Relaxed crystal structures

KTaBr6 (F-43m), relaxed in r2SCAN+rVV10:
{"group": "F-43m", "cell": {"a": 10.346}, "sites": [["K", "4a", 0, 0, 0], ["Ta", "4c", 0.25, 0.25, 0.25], ["Br", "24g", 0.0068, 0.25, 0.25]]}

KTaF6 (P2/c), relaxed in r2SCAN+rVV10:
{"group": "P2/c", "cell": {"a": 5.008, "b": 5.049, "c": 9.65, "beta": 98.25}, "sites": [["Ta", "2a", 0, 0, 0], ["K", "2f", 0.5, 0.4431, 0.25], ["F", "4g", 0.3021, 0.2165, -0.0242], ["F", "4g", 0.1198, 0.2753, 0.3891], ["F", "4g", 0.793, 0.8568, 0.3359]]}

KTaN2 (P41212), relaxed in r2SCAN+rVV10:
{"group": "P4_12_12", "cell": {"a": 5.981, "c": 8.212}, "sites": [["Ta", "4a", 0.2956, 0.2956, 0], ["K", "4a", 0.7206, 0.7206, 0], ["N", "8b", 0.2386, 0.103, 0.1847]]}

KTaN2 (Pna21), relaxed in r2SCAN+rVV10:
{"group": "Pna2_1", "cell": {"a": 6.011, "b": 8.189, "c": 5.914}, "sites": [["Ta", "4a", 0.9533, 0.1252, 0], ["K", "4a", 0.956, 0.6224, 0.0148], ["N", "4a", 0.1503, 0.3079, 0.0551], ["N", "4a", 0.022, 0.9386, 0.1875]]}

KTaWN4 (I-4), relaxed in r2SCAN+rVV10:
{"group": "I-4", "cell": {"a": 5.742, "c": 8.552}, "sites": [["Ta", "2a", 0, 0, 0], ["W", "2c", 0, 0.5, 0.25], ["K", "2d", 0, 0.5, 0.75], ["N", "8g", 0.1021, 0.2554, 0.1271]]}

KTaN2 (P212121), relaxed in r2SCAN+rVV10:
{"group": "P2_12_12_1", "cell": {"a": 5.903, "b": 6.016, "c": 8.207}, "sites": [["Ta", "4a", 0.555, 0.2833, 0.1244], ["K", "4a", 0.9405, 0.7511, 0.1285], ["N", "4a", 0.5274, 0.0775, 0.3045], ["N", "4a", 0.3687, 0.2035, 0.9395]]}

K2TaVN4 (C2221), no spin, relaxed in r2SCAN+rVV10:
{"group": "C222_1", "cell": {"a": 8.234, "b": 8.246, "c": 8.053}, "sites": [["Ta", "4a", 0.2913, 0, 0], ["V", "4b", 0, 0.7911, 0.25], ["K", "4a", 0.7288, 0, 0], ["K", "4b", 0, 0.2179, 0.25], ["N", "8c", 0.1624, 0.9203, 0.1824], ["N", "8c", 0.4302, 0.1716, 0.0773]]}

KTaF6 (F-43m), relaxed in r2SCAN+rVV10:
{"group": "F-43m", "cell": {"a": 8.272}, "sites": [["K", "4a", 0, 0, 0], ["Ta", "4c", 0.25, 0.25, 0.25], ["F", "24g", 0.0199, 0.25, 0.25]]}

K2TaCl6 (I4/mmm), relaxed in r2SCAN+rVV10:
{"group": "I4/mmm", "cell": {"a": 7.155, "c": 9.23}, "sites": [["Ta", "2a", 0, 0, 0], ["K", "4d", 0, 0.5, 0.25], ["Cl", "4e", 0, 0, 0.2558], ["Cl", "8h", 0.2402, 0.2402, 0]]}
